Relaxed structures: CaNi on amorphous Al2O3

The learned potential PET-MAD made the oxide and the electrode by melting and quenching. DFT then relaxed the atoms toward forces of 0.1 eV/Å.

A periodic stack of oxide and electrode (Al58Ca23Ni22O87), relaxed in r2SCAN:
190
Lattice="10.5 0 0 0 10.5 0 0 0 27.1394" pbc="T T T"
Al 2.427 6.209 0.003
O 8.838 2.384 0.202
O 0.76 6.673 0.258
O 8.839 8.326 0.312
Al 1.483 2.99 0.419
O 6.362 6.665 0.354
Al 8.376 10.105 0.488
Al 4.688 1.225 0.646
O 3.241 2.32 0.612
O 8.991 5.825 0.566
O 0.808 1.314 1.201
O 0.089 3.905 1.178
Al 5.111 5.732 1.194
Al 7.511 7.627 1.261
O 2.366 9.255 1.385
O 3.491 6.33 1.522
O 6.968 9.267 1.542
Al 10.438 5.639 1.703
O 8.58 0.564 2.025
Al 9.14 2.292 1.97
O 5.73 1.273 2.09
O 5.78 4.884 2.55
O 7.808 3.326 2.599
O 7.352 6.877 2.836
Al 6.883 10.463 2.835
Al 0.746 0.881 2.902
O 1.125 6.219 2.923
Al 2.141 9.343 3.047
Al 2.826 6.433 3.139
Al 7.678 5.07 3.155
Al 6.37 2.473 3.267
O 9.418 5.418 3.284
O 0.353 9.695 3.436
O 10.308 2.243 3.462
O 2.393 0.581 3.594
O 2.813 8.014 3.953
O 5.943 9.355 4.049
O 3.378 5.097 4.14
O 7.162 1.168 4.221
Al 6.679 7.711 4.233
O 5.118 3.088 4.34
Al 5.211 4.893 4.251
Al 0.105 6.082 4.419
O 7.067 4.724 4.819
O 5.34 6.648 4.778
Al 0.059 2.946 5.093
Al 10.468 9.312 5.163
O 0.8 4.633 5.291
O 7.967 7.844 5.34
Al 2.431 0.777 5.388
O 0.47 7.565 5.367
Al 5.25 9.96 5.637
Al 2.586 4.799 5.736
Al 2.357 8.105 5.74
O 4.18 0.916 5.795
Al 7.823 1.142 5.899
O 1.356 2.054 5.884
O 8.997 2.71 5.92
O 1.631 9.743 5.856
Al 4.894 2.563 6.03
O 9.175 10.19 6.014
O 4.145 8.695 6.216
Al 7.692 3.948 6.293
O 2.893 6.481 6.367
Al 4.639 7.013 6.361
O 6.594 2.514 6.595
O 3.78 3.817 6.593
O 6.731 10.23 6.582
Al 7.984 8.913 6.683
O 5.475 6.334 7.65
O 8.034 4.957 7.678
O 7.991 7.891 8.132
Ca 1.019 2.463 8.282
Al 7.01 6.276 8.53
Ca 10.069 6.411 8.715
Ca 3.975 5.012 8.86
Ca 8.115 3.345 9.595
Ca 7.629 9.076 10.116
Ni 1.391 4.549 10.155
Ca 0.685 9.966 10.706
Ni 0.016 2.812 10.964
Ni 1.181 6.778 10.989
Ni 9.801 5.137 11.166
Ca 3.023 2.275 11.298
Ca 3.812 8.379 11.31
Ni 3.143 5.513 11.39
Ni 8.869 1.311 11.498
Ni 9.539 7.515 11.624
Ca 6.527 5.292 11.924
Ni 9.081 9.719 12.311
Ni 8.867 3.509 12.703
Ca 6.425 1.358 12.82
Ni 3.958 4.177 13.043
Ni 2.765 10.306 12.981
Ca 1.116 4.647 13.17
Ni 8.972 5.902 13.219
Ca 10.467 1.286 13.819
Ca 0.691 8.137 13.817
Ca 7.259 8.393 13.881
Ca 4.172 6.675 14.343
Ni 4.456 9.521 14.361
Ni 5.519 3.97 14.634
Ca 3.713 1.72 14.934
Ni 7.417 5.261 14.863
Ni 9.591 4.38 15.067
Ni 2.942 4.492 15.283
Ni 9.243 6.779 15.459
Ni 6.088 0.13 15.657
Ni 0.907 5.733 15.736
Ca 7.663 2.565 15.88
Ni 6.874 6.967 16.269
Ni 5.281 8.568 16.329
Ca 1.097 3.273 16.99
Ca 8.374 9.296 16.983
Ca 4.935 5.021 17.149
Ca 2.226 7.73 17.21
Ca 8.952 5.803 17.938
Ca 4.961 0.678 18.113
O 2.028 6.775 19.29
O 4.777 5.426 19.412
O 9.636 7.542 19.549
O 5.805 1.67 20.021
O 7.983 5.09 20.069
Al 6.337 5.637 20.181
Al 3.39 6.144 20.201
Al 0.626 7.002 20.334
O 6.671 7.403 20.309
Al 8.355 8.048 20.652
O 7.952 9.731 20.752
Al 6.803 0.482 20.961
O 0.158 5.346 21.058
O 3.97 7.487 21.27
Al 5.763 2.842 21.384
Al 5.54 8.24 21.399
Al 8.957 5.252 21.527
O 5.353 9.991 21.642
O 2.695 5.392 21.672
O 5.897 4.67 21.79
O 1.139 7.86 21.805
O 7.191 1.867 22.041
O 8.936 7.083 22.151
Al 1.188 4.924 22.453
O 4.542 2.156 22.585
Al 2.683 7.077 22.619
O 8.953 4.015 22.726
Al 4.316 0.266 22.83
O 6.27 7.514 22.826
Al 5.671 5.83 23.17
O 2.599 0.705 23.27
Al 2.863 2.499 23.342
Al 8.209 2.569 23.282
O 1.319 3.348 23.301
Al 10.378 7.545 23.275
O 1.159 6.284 23.631
O 3.131 8.642 23.707
O 4.069 6.26 23.793
O 0.154 9.353 23.846
O 9.517 1.576 24.057
Al 1.849 9.815 24.113
Al 7.383 7.731 24.276
O 5.178 0.407 24.369
O 7.724 9.537 24.421
Al 5.312 2.162 24.588
O 7.026 2.549 24.608
O 6.779 5.912 24.573
Al 9.296 10.319 24.597
Al 0.14 2.936 24.653
O 3.755 3.03 24.778
O 9.203 7.314 24.839
Al 4.191 7.664 24.818
O 5.775 8.256 25.283
O 9.93 4.259 25.45
Al 6.115 9.964 25.564
O 1.961 10.039 25.896
O 1.072 2.15 25.961
Al 6.462 5.435 26.189
O 3.238 7.574 26.302
O 9.726 10.409 26.339
Al 7.265 2.319 26.442
O 5.397 2.306 26.506
Al 3.842 3.512 26.497
Al 9.717 7.071 26.539
O 7.173 0.477 26.576
Al 0.77 0.576 26.721
O 7.368 4.103 26.704
O 4.833 4.946 26.75
O 2.335 4.465 26.856
O 4.606 10.167 26.936
Al 9.145 4.139 26.965
Al 3.12 9.231 27.012

A periodic stack of oxide and electrode (Al58Ca23Ni22O87), relaxed in r2SCAN:
190
Lattice="10.5 0 0 0 10.5 0 0 0 25.99" pbc="T T T"
O 2.59 1.468 0.18
O 7.526 2.474 0.191
O 6.97 7.379 0.516
O 2.407 9.517 0.531
Al 8.506 1.057 0.7
Al 0.526 9.681 0.809
Al 2.317 7.609 0.909
O 0.34 2.907 1.121
O 5.368 3.331 1.174
Al 7.075 4.082 1.194
O 4.195 7.627 1.152
Al 1.543 4.401 1.361
Al 2.649 0.521 1.627
O 0.644 8.048 1.658
O 2.248 6.093 1.897
O 0.011 5.052 2.15
O 1.041 0.247 2.278
O 8.803 0.691 2.33
Al 7.354 6.988 2.275
Al 9.801 3.455 2.434
O 6.575 5.422 2.36
O 2.773 3.825 2.533
Al 4.314 3.029 2.566
O 8.068 3.587 2.586
O 3.858 1.237 2.807
Al 0.201 6.704 2.761
Al 4.556 7.701 2.877
O 8.915 7.02 3.193
O 6.273 8.115 3.162
Al 10.186 0.713 3.37
Al 2.658 5.334 3.61
O 3.777 9.066 3.74
O 10.213 2.485 3.855
Al 6.913 4.274 3.908
O 4.16 6.324 3.938
O 5.163 3.604 4.035
Al 4.334 0.247 4.193
O 1.282 6.386 4.192
O 6.078 0.144 4.663
O 10.175 10.17 4.708
Al 6.5 8.908 4.766
O 6.933 5.831 4.943
O 2.576 4.129 5.033
Al 8.659 6.572 5.024
O 7.575 2.956 5.075
O 9.406 4.96 5.058
Al 9.332 3.251 5.23
Al 5.273 6.259 5.399
O 7.95 8.413 5.535
Al 3.51 8.707 5.59
O 5.205 8.042 5.732
Al 6.736 1.554 5.754
Al 4.168 3.587 5.784
O 3.494 10.496 5.758
Al 1.108 6.592 5.948
Al 9.589 9.125 5.896
O 10.057 7.395 5.967
O 5.1 2.086 6.211
Al 1.469 3.626 6.373
O 2.454 7.646 6.424
O 10.407 2.656 6.541
O 4.632 5.126 6.533
O 7.884 0.958 6.908
O 2.846 2.697 7.065
O 1.202 5.231 7.109
Al 3.902 1.07 7.219
O 9.827 9.87 7.484
Al 9.548 1.241 7.656
Ca 3.307 6.079 8.335
Ca 7.536 9.593 8.389
Ca 0.771 9.297 9.171
Ca 2.197 2.433 9.287
Ca 10.431 5.368 9.263
Ca 4.43 9.979 10.567
Ni 2.285 4.72 10.698
Ni 1.678 6.984 10.794
Ca 8.598 1.351 11.051
Ni 7.181 9.564 11.321
Ca 6.402 6.853 11.369
Ni 3.754 6.285 11.518
Ca 4.978 3.286 12.151
Ca 9.587 8.057 12.246
Ca 1.558 1.759 12.43
Ni 6.109 0.681 12.622
Ca 8.932 4.333 12.937
Ni 3.924 0.768 13.427
Ca 1.812 5.234 13.37
Ni 8.259 10.241 13.45
Ca 2.496 8.706 13.46
Ni 7.633 2.018 13.771
Ni 9.924 1.43 14.044
Ca 5.889 9.078 14.256
Ni 10.366 9.749 14.461
Ni 7.592 6.295 14.582
Ni 5.507 2.034 14.704
Ni 1.676 0.748 14.856
Ni 3.256 2.544 14.947
Ca 4.827 5.572 14.853
Ni 0.876 3.042 14.975
Ni 7.039 3.973 14.989
Ni 8.602 8.314 14.967
Ni 9.084 3.095 15.343
Ni 3.843 0.181 15.712
Ni 2.56 6.664 15.927
Ni 2.41 4.427 16.057
Ca 8.205 0.567 16.245
Ni 3.965 8.433 16.249
Ca 9.915 5.563 16.271
Ca 1.31 8.946 16.763
Ca 5.786 2.837 17.425
Ca 1.608 1.966 17.459
Ca 6.462 7.674 17.555
Al 4.018 10.124 18.094
O 7.564 1.298 18.619
Ca 3.216 5.509 18.613
O 2.252 9.97 18.723
O 4.839 1.172 18.751
O 8.145 7.901 18.998
O 10.414 2.733 19.176
Al 8.64 6.125 19.171
O 5.328 9.374 19.368
O 9.895 0.034 19.54
Al 9.071 1.655 19.52
O 2.565 2.228 19.507
O 4.924 3.867 19.52
Al 6.318 0.435 19.696
O 5.083 6.623 19.779
Al 1.003 9.882 19.919
Al 4.246 2.265 20.106
Al 1.282 3.142 20.208
Al 8.909 8.956 20.189
O 0.262 8.307 20.325
Al 5.753 5.125 20.418
O 7.508 5.048 20.521
O 2.191 4.658 20.605
Al 4.903 8.168 20.575
O 7.688 10.191 20.813
O 5.722 1.446 21.08
O 8.519 2.297 21.199
Al 10.199 6.77 21.279
Al 8.456 4.06 21.644
O 8.642 7.705 21.582
O 3.421 8.424 21.551
O 1.329 10.291 21.64
O 0.788 2.613 21.873
O 3.803 2.668 21.883
Al 3.376 4.351 21.893
Al 7.915 0.85 22.148
O 5.037 5.048 22.097
O 9.971 4.984 22.073
O 5.8 8.468 22.101
Al 1.85 8.712 22.311
Al 0.573 1.03 22.645
O 0.747 7.383 22.722
Al 7.324 7.819 22.715
Al 5.112 1.742 22.786
Al 0.705 4.033 22.931
O 9.432 0.383 23.086
Al 4.333 9.068 23.118
O 7.716 4.076 23.263
O 2.313 4.776 23.261
O 6.688 0.774 23.417
O 4.182 0.364 23.452
Al 5.96 4.831 23.678
O 6.842 6.435 23.755
O 2.627 9.087 23.864
O 1.484 1.23 24.098
O 5.375 3.111 24.145
O 8.183 8.454 24.119
O 10.361 3.413 24.392
Al 0.465 7.272 24.479
Al 8.898 4.41 24.587
Al 9.203 9.892 24.64
O 9.609 6.141 24.721
O 5.295 8.716 24.663
Al 2.849 0.225 24.761
Al 2.901 5.306 24.867
O 4.637 5.778 24.929
Al 6.233 10.261 24.886
Al 7.979 6.848 25.103
O 0.011 8.803 25.218
O 1.966 6.778 25.313
Al 1.037 2.317 25.558
Al 5.746 2.337 25.73
O 2.13 4.034 25.747
Al 5.278 7.298 25.746
O 7.789 10.286 25.705
O 7.732 4.999 25.8
O 10.12 0.614 25.908
O 5.192 0.725 25.878

A periodic stack of oxide and electrode (Al58Ca23Ni22O87), relaxed in r2SCAN:
190
Lattice="10.5 0 0 0 10.5 0 0 0 26.6669" pbc="T T T"
O 8.676 8.207 0.336
O 1.032 1 0.518
O 6.527 10.439 0.508
O 8.667 1.978 0.795
O 6.052 7.314 0.767
Al 7.022 8.753 0.938
Al 6.825 5.77 0.979
Al 9.748 7.003 1.094
Al 2.666 1.149 1.276
Al 3.795 5.982 1.41
Al 10.237 1.697 1.556
O 5.298 4.88 1.557
Al 2.203 8.618 1.631
Al 7.512 0.861 1.846
O 8.298 6.239 2.03
O 0.76 7.572 1.966
O 3.404 2.545 2.062
O 6.351 2.066 2.381
Al 5.083 3.219 2.436
O 2.557 5.114 2.448
O 3.513 7.588 2.388
O 2.393 10.243 2.421
O 0.605 2.833 2.633
O 7.366 9.444 2.565
O 9.278 0.675 2.69
Al 1.39 6.261 3.107
Al 2.542 3.382 3.42
O 10.376 5.48 3.422
Al 8.692 5.888 3.7
Al 10.333 3.669 4.047
O 4.388 3.825 3.985
Al 2.224 0.081 4.167
Al 3.817 7.774 4.188
Al 7.314 8.868 4.198
Al 9.562 0.527 4.38
O 2.766 1.711 4.498
O 8.564 4.293 4.513
O 1.988 7.16 4.505
O 5.692 8.254 4.548
O 8.225 7.286 4.705
O 1.469 4.061 4.783
O 3.375 9.42 4.857
O 0.588 10.144 4.852
O 10.026 2.113 5.014
O 8.035 10.346 5.147
O 4.294 6.407 5.403
Al 4.687 4.648 5.505
O 5.581 1.553 5.812
Al 3.898 1.906 5.9
Al 1.347 7.146 6.139
Al 5.599 7.407 6.109
Al 7.843 4.137 6.157
O 6.24 4.809 6.256
O 10.211 7.886 6.335
Al 7.073 0.958 6.402
O 3.555 3.611 6.48
Al 1.851 4.148 6.506
Al 8.66 7.055 6.538
Al 0.402 9.532 6.58
Al 3.486 9.605 6.639
Al 9.968 2.094 6.785
O 8.17 2.444 6.785
O 3.172 0.751 7.048
O 1.971 8.678 6.95
O 8.758 5.37 7.091
O 7.056 7.6 7.096
O 1.669 5.781 7.152
O 4.772 8.574 7.217
O 10.3 0.459 7.382
O 0.71 3.155 7.425
O 6.944 0.021 7.89
Al 6.352 8.881 8.384
Ca 2.842 7.387 8.859
Ca 1.921 1.402 8.951
Ca 10.383 4.917 9.029
Ca 6.843 5.834 8.988
Ca 9.066 10.411 9.342
Ni 9.938 7.723 9.767
Ca 5.728 0.968 10.018
Ni 7.66 8.08 10.269
Ni 5.32 8.568 10.463
Ni 1.277 8.761 10.632
Ni 3.258 9.921 10.852
Ni 10.312 2.448 11.06
Ni 8.841 6.193 11.078
Ni 0.911 0.432 11.239
Ni 3.388 7.608 11.314
Ni 0.771 6.643 11.509
Ni 8.521 1.076 11.743
Ca 2.78 4.786 11.734
Ni 6.95 9.84 11.672
Ca 7.806 3.751 12.036
Ni 10.476 4.469 12.168
Ca 9.509 8.92 12.397
Ni 4.808 9.597 12.611
Ca 6.354 7.12 12.714
Ca 3.23 1.418 12.751
Ni 9.357 6.289 13.31
Ca 2.389 8.289 13.539
Ca 0.033 1.596 13.714
Ni 1.012 5.812 13.87
Ca 6.639 0.878 14.135
Ni 1.651 3.729 14.705
Ni 4.191 10.136 14.999
Ca 4.238 4.564 15.243
Ni 2.871 1.83 15.394
Ca 9.358 4.637 15.43
Ni 1.888 10.254 15.416
Ca 10.191 8.115 15.827
Ni 1.527 5.661 16.086
Ca 6.535 8.432 16.337
Ca 2.936 8.111 16.948
Ni 2.259 3.539 16.983
Ca 0.434 1.387 17.219
Ca 4.007 0.856 17.729
O 9.124 1.383 18.544
Ca 5.258 4.87 18.799
Ca 1.201 5.705 18.776
Al 8.644 10.153 18.889
O 1.931 0.912 19.073
Al 2.188 2.721 19.242
O 2.491 8.673 19.362
O 6.473 3.015 19.536
Al 8.025 2.164 19.68
O 10.236 9.399 19.662
O 9.799 6.359 19.834
O 4.877 0.77 19.886
O 3.496 6.083 20.011
Al 1.423 9.982 19.953
O 6.937 5.811 20.092
O 7.555 0.454 20.211
O 5.382 8.434 20.18
O 3.702 3.429 20.332
Al 3.675 7.832 20.302
O 9.11 3.514 20.446
Al 5.148 2.368 20.536
Al 8.564 5.243 20.46
Al 9.726 7.968 20.623
Al 6.002 10.15 20.637
Al 6.679 7.385 20.807
Al 0.383 3.272 21.015
O 8.084 8.327 20.977
Al 3.068 4.857 21.237
O 1.253 4.917 21.555
O 1.344 10.039 21.773
O 3.281 7.824 22.038
O 0.332 7.608 22.079
O 5.677 2.515 22.224
O 8.839 5.645 22.199
O 3.269 1.299 22.352
O 5.652 10.142 22.366
O 6.165 7.096 22.521
O 0.505 2.468 22.644
Al 0.11 5.918 22.577
O 4.112 5.135 22.673
Al 1.673 0.996 22.781
Al 1.744 8.506 22.789
Al 4.789 1.171 23.134
Al 4.431 6.872 23.055
Al 7.507 6.145 23.338
Al 5.289 3.853 23.373
O 6.603 4.806 23.89
Al 5.809 9.262 23.935
O 0.221 5.051 24.116
O 2.023 6.906 24.243
O 2.224 9.444 24.214
O 4.277 2.763 24.286
Al 0.447 3.164 24.35
O 4.584 7.955 24.454
O 5.105 0.225 24.64
O 1.506 1.409 24.625
O 8.654 6.709 24.596
O 7.317 8.999 24.634
O 9.39 3.351 25.202
Al 8.82 8.473 25.207
O 10.213 9.478 25.151
Al 2.947 2.396 25.293
Al 2.97 8.043 25.283
O 1.874 3.81 25.423
Al 9.285 5.213 25.412
Al 1.595 5.643 25.492
Al 1.2 10.243 25.559
O 6.437 2.411 25.884
Al 5.524 1.004 26.138
Al 7.962 3.026 26.235
O 3.712 1.32 26.524
O 0.02 5.953 26.518
O 2.975 6.402 26.529
O 7.86 4.814 26.552
O 2.31 9.09 26.626

A periodic stack of oxide and electrode (Al58Ca23Ni22O87), relaxed in r2SCAN:
190
Lattice="10.5 0 0 0 10.5 0 0 0 26.0874" pbc="T T T"
O 7.988 0.306 0.2
Al 7.403 6.829 0.185
O 4.955 3.057 0.256
O 5.62 6.548 0.302
Al 4.797 4.975 0.462
O 4.227 0.565 0.804
O 3.035 5.144 0.877
Al 6.546 2.988 1.028
O 3.453 8.37 0.961
O 6.932 8.531 1.006
Al 0.566 1.956 1.227
Al 1.766 7.443 1.186
Al 2.633 10.001 1.178
O 0.299 6.109 1.399
Al 5.146 7.964 1.433
O 1.327 3.373 1.826
O 6.159 4.507 1.786
Al 8.298 0.674 1.852
O 1.929 0.999 1.869
O 1.166 9.016 1.939
O 7.977 6.564 2.048
O 6.712 1.55 2.121
Al 5.128 0.729 2.305
O 9.636 1.768 2.279
Al 1.88 4.988 2.395
O 8.969 9.706 2.494
Al 7.999 8.276 2.561
O 5.275 9.514 2.632
O 2.38 6.735 2.744
Al 9.686 5.972 2.949
Al 2.511 2.379 2.966
O 5.156 6.832 2.952
Al 6.576 5.598 3.126
O 3.194 4.022 3.302
O 4.126 1.555 3.502
Al 0.117 9.167 3.494
O 9.597 7.629 3.716
O 0.563 5.153 3.809
Al 3.615 6.991 3.918
Al 10.009 1.746 4.031
O 8.196 5.365 4.141
O 7.144 8.189 4.157
O 1.246 2.124 4.251
Al 5.664 9.107 4.292
O 10.023 0.059 4.633
O 8.41 2.268 4.643
O 5.871 4.696 4.578
Al 4.127 4.352 4.777
O 4.109 8.467 4.828
O 1.369 8.809 4.879
O 5.898 0.168 5.07
O 3.117 5.797 5.178
Al 8.319 7.186 5.179
Al 4.63 1.577 5.317
Al 7.505 3.858 5.319
Al 1.311 5.3 5.432
Al 7.297 1.181 5.605
Al 2.876 9.431 5.647
O 3.602 3.003 5.762
O 3.107 0.644 5.936
Al 1.922 2.24 5.91
O 6.196 2.501 5.867
Al 9.87 0.13 6.431
O 1.144 3.822 6.38
O 0.576 6.479 6.488
Al 0.904 8.154 6.544
O 8.723 3.988 6.643
O 8.187 0.372 6.833
O 0.449 1.503 6.83
O 2.495 8.672 7.192
O 10.386 9.285 7.373
Al 10.217 3.189 7.457
Ca 9.254 5.906 7.811
Ca 1.835 0.069 8.603
Ca 7.581 9.376 8.567
Ca 3.647 7.596 8.841
Ca 3.337 3.601 9.678
Ca 7.055 2.471 9.861
Ca 6.511 6.196 10.251
Ni 5.293 9.445 10.341
Ni 4.536 1.165 10.912
Ca 10.487 3.662 10.925
Ni 3.032 9.656 10.918
Ni 2.13 1.309 11.095
Ca 9.783 10.407 11.409
Ni 6.926 0.185 11.457
Ni 4.308 7.62 11.542
Ni 5.155 3.915 11.661
Ca 1.462 7.495 11.839
Ni 3.386 5.453 11.938
Ni 6.543 8.381 12.015
Ni 7.463 4.213 12.092
Ni 8.361 2.095 12.512
Ni 6.052 2.019 12.571
Ni 5.658 5.977 12.646
Ni 1.7 10.37 12.86
Ca 8.716 6.739 13.134
Ca 3.187 2.788 13.216
Ca 4.512 9.892 13.285
Ni 9.488 4.082 13.434
Ni 1.182 5.009 13.375
Ni 0.099 9.165 13.974
Ni 6.186 7.565 14.24
Ca 7.746 10.026 14.237
Ca 0.022 1.769 14.298
Ni 0.742 6.986 14.519
Ca 6.793 4.05 14.603
Ca 3.635 6.311 14.698
Ca 1.917 9.351 15.834
Ni 7.622 7.574 15.971
Ni 9.816 8.063 16.053
Ni 5.58 8.826 16.093
Ca 10.061 5.201 16.188
Ca 5.031 1.186 16.53
Ca 8.17 9.882 17.825
Ca 6.913 6.146 18.165
Al 9.754 7.35 18.399
O 9.258 5.578 18.496
Ca 4.334 8.775 18.627
O 10.187 0.06 18.973
O 7.739 1.315 19.343
O 0.778 7.741 19.444
O 8.373 8.084 19.406
O 2.604 10.143 19.415
Al 3.632 1.295 19.608
Al 0.948 9.533 19.552
O 5.003 2.704 19.836
Al 9.381 1.27 19.908
Al 9.351 4.516 19.909
O 5.725 7.404 19.914
O 10.169 2.853 20.046
O 7.525 4.033 20.097
Al 6.695 2.454 20.151
O 2.625 2.763 20.291
O 0.704 5.183 20.379
O 3.25 5.511 20.621
Al 1.792 6.664 20.602
Al 7.215 8.02 20.697
Al 1.169 3.513 20.802
Al 4.067 3.9 20.793
O 3.243 7.935 20.774
Al 4.581 6.675 21.132
O 5.511 5.036 21.347
O 1.087 9.745 21.33
O 3.89 0.545 21.407
Al 2.882 9.564 21.427
O 9.14 0.538 21.571
O 9.079 5.027 21.575
Al 7.318 5.102 21.732
O 6.455 1.663 21.845
O 7.384 6.876 22.006
O 6.799 9.24 21.962
Al 7.509 0.317 22.284
Al 0.039 5.444 22.431
O 1.142 6.877 22.369
Al 4.748 1.661 22.489
O 4.252 3.344 22.54
O 1.008 3.881 22.541
Al 0.041 10.487 22.463
O 4.962 6.817 22.942
O 2.866 9 23.221
Al 5.085 4.901 23.257
Al 6.437 7.837 23.308
O 0.865 1.27 23.367
O 6.901 4.601 23.485
Al 1.387 7.999 23.752
O 9.699 5.648 23.94
O 0.204 9.384 23.883
O 7.878 0.299 23.983
Al 0.64 2.977 24.024
O 4.444 0.976 24.109
O 9.332 2.897 24.05
Al 3.923 9.763 24.416
Al 8.368 4.379 24.538
O 5.552 9.13 24.548
O 7.623 7.852 24.729
Al 0.928 0.244 24.809
O 4.127 4.88 24.759
Al 8.585 1.579 25.087
O 2.439 2.559 25.194
O 0.859 4.386 25.245
Al 7.191 9.524 25.316
O 1.209 7.238 25.402
Al 2.58 4.316 25.469
O 2.414 10.164 25.468
Al 3.963 1.805 25.612
Al 10.381 5.866 25.617
O 10.411 1.278 25.817
O 7.707 2.958 25.834
O 8.546 5.499 25.964

A periodic stack of oxide and electrode (Al58Ca23Ni22O87), relaxed in r2SCAN:
190
Lattice="10.5 0 0 0 10.5 0 0 0 25.2705" pbc="T T T"
O 7.582 8.557 0.216
Al 9.883 3.48 0.394
O 1.925 6.102 0.689
Al 0.262 6.482 0.735
O 6.918 5.83 0.779
O 1.162 3.363 1.131
O 9.081 2.054 1.228
O 4.287 1.875 1.348
O 4.162 4.803 1.325
O 9.809 5.057 1.351
O 2.526 9.732 1.437
O 6.566 3.407 1.502
Al 4.893 0.072 1.614
O 6.676 0.379 1.588
Al 9.964 0.513 1.599
Al 7.425 1.922 1.857
O 0.272 7.882 1.903
Al 7.251 9.167 1.873
Al 4.891 3.348 2.104
Al 2.831 5.701 2.093
O 5.477 8.785 2.087
O 0.876 1.172 2.348
O 8.966 9.775 2.431
Al 1.837 8.482 2.462
Al 6.961 6.04 2.555
O 3.097 7.326 2.832
O 7.774 7.613 2.753
Al 1.327 2.983 2.863
Al 2.425 0.489 2.976
Al 9.559 4.818 3.099
Al 9.438 8.069 3.151
O 4.179 0.158 3.313
O 2.142 4.761 3.438
O 7.853 4.758 3.42
Al 4.738 7.821 3.381
O 5.479 6.209 3.513
O 7.561 2.036 3.583
O 9.946 6.347 3.74
O 2.51 2.091 3.832
O 10.344 3.402 3.813
O 5.3 3.556 3.808
O 1.587 9.604 3.834
Al 7.088 3.539 4.506
Al 4.872 4.932 4.91
O 9.839 8.465 4.877
O 9.751 0.721 4.973
Al 7.961 1.024 4.975
O 4.825 8.646 4.952
Al 4.838 10.442 4.977
Al 2.293 5.268 5.233
Al 0.39 9.839 5.154
O 6.464 0.351 5.397
Al 10.125 2.457 5.356
Al 9.966 6.753 5.436
O 3.754 6.29 5.482
Al 2.778 2.283 5.563
O 3.422 3.923 5.734
O 8.367 2.685 5.794
O 6.392 4.623 5.779
O 3.557 0.723 6.021
O 0.909 5.935 6.029
O 1.133 2.532 6.223
Al 4.52 7.646 6.41
O 8.698 6.299 6.497
O 1.122 9.792 6.69
Al 7.182 5.58 7.129
O 5.813 6.826 7.293
O 3.617 8.658 7.482
Al 2.7 10.213 7.455
Ca 10.276 5.645 8.143
Ca 7.822 2.39 8.206
Ca 1.479 2.66 8.586
Ca 10.308 9.447 8.563
Ca 4.568 5.081 8.792
Ca 6.86 7.711 9.285
Ni 7.534 4.749 9.352
Ni 1.93 0.274 9.752
Ca 3.197 8.383 9.801
Ni 9.744 3.485 9.921
Ni 10.247 1.193 10.154
Ca 4.495 1.425 10.158
Ni 1.089 4.798 10.57
Ni 9.329 5.785 10.556
Ni 0.608 7.299 10.71
Ni 5.799 4.017 10.983
Ni 3.386 4.101 11.209
Ni 0.377 9.572 11.244
Ca 8.139 0.129 11.298
Ni 7.181 6.046 11.348
Ni 4.807 6.189 11.275
Ni 2.555 6.311 11.45
Ni 8.963 7.893 11.57
Ca 8.23 3.479 12.039
Ca 1.269 2.119 12.228
Ca 6 8.335 12.836
Ni 5.964 5.179 13.111
Ca 0.152 5.802 13.075
Ca 2.59 8.624 13.344
Ca 5.077 2.278 13.493
Ni 7.995 6.666 13.466
Ca 3.325 5.226 14.02
Ca 9.703 9.136 14.14
Ni 5.662 6.569 15.036
Ca 7.656 4.522 15.157
Ni 9.534 6.701 15.367
Ni 7.44 7.968 15.398
Ni 5.221 8.806 15.6
Ni 1.329 6.696 15.78
Ni 3.58 7.187 15.896
Ca 7.151 0.425 16.154
Ca 0.458 4.136 16.857
Ca 2.477 9.328 17.15
Ca 4.742 3.818 17.621
Ca 8.476 6.762 17.845
Al 7.772 3.693 17.93
Al 2.682 6.186 17.891
Al 5.572 8.928 17.89
O 2.547 4.319 18.21
O 6.681 5.014 18.519
O 6.81 10.313 18.459
O 4.056 9.067 18.803
O 6.605 7.803 18.941
O 8.03 2.378 19.075
O 0.18 3.375 19.136
O 4.102 6.346 19.131
O 1.736 7.429 19.057
O 9.393 8.527 19.085
O 5.326 2.566 19.411
Al 5.832 6.254 19.398
Al 7.891 9.274 19.548
O 0.353 0.774 19.577
Al 6.624 1.289 19.559
Al 1.886 3.418 19.57
O 9.838 5.943 19.629
Al 0.105 7.497 19.821
Al 9.574 1.921 19.896
Al 3.212 8.013 19.937
O 2.668 2.001 20.402
O 8.319 0.46 20.519
Al 1.602 0.573 20.694
O 5.436 0.591 20.749
Al 10.333 4.63 20.655
O 2.365 9.457 20.836
Al 4.4 2.157 20.936
O 1.663 4.614 20.914
O 6.125 6.054 21.211
O 7.528 8.738 21.21
O 9.758 3.042 21.335
O 3.272 7.082 21.485
O 4.365 3.989 21.555
Al 3.06 5.295 21.716
O 0.291 7.695 21.651
Al 6.515 7.607 22.006
Al 8.29 10.175 22.132
Al 5.948 4.518 22.191
Al 1.371 8.985 22.243
O 0.825 0.208 22.338
O 7.254 3.3 22.292
O 9.603 5.336 22.33
Al 5.22 10.371 22.321
O 5.082 8.589 22.498
O 4.314 1.357 22.784
Al 9.076 3.683 22.825
Al 9.443 7.064 22.847
O 6.797 0.149 23.009
O 9.227 9.008 23.08
O 8.937 1.287 23.192
Al 7.249 1.805 23.337
O 7.508 6.987 23.333
Al 3.735 7.506 23.253
O 3.074 5.752 23.427
O 2.438 8.762 23.705
Al 0.113 0.988 23.791
O 5.696 4.79 23.946
O 0.252 2.884 24.113
O 3.459 3.324 24.521
O 1.845 1.016 24.63
Al 4.525 1.812 24.584
O 6.236 2.34 24.618
O 8.497 3.885 24.555
O 9.99 7.231 24.621
Al 4.065 5.132 24.739
O 4.803 7.064 24.673
Al 9.189 8.856 24.801
Al 1.879 2.759 24.918
Al 6.586 7.135 24.884
Al 2.734 10.027 24.965
O 4.428 -0.001 25.063
Al 6.837 4.133 25.163
O 10.104 10.321 25.227
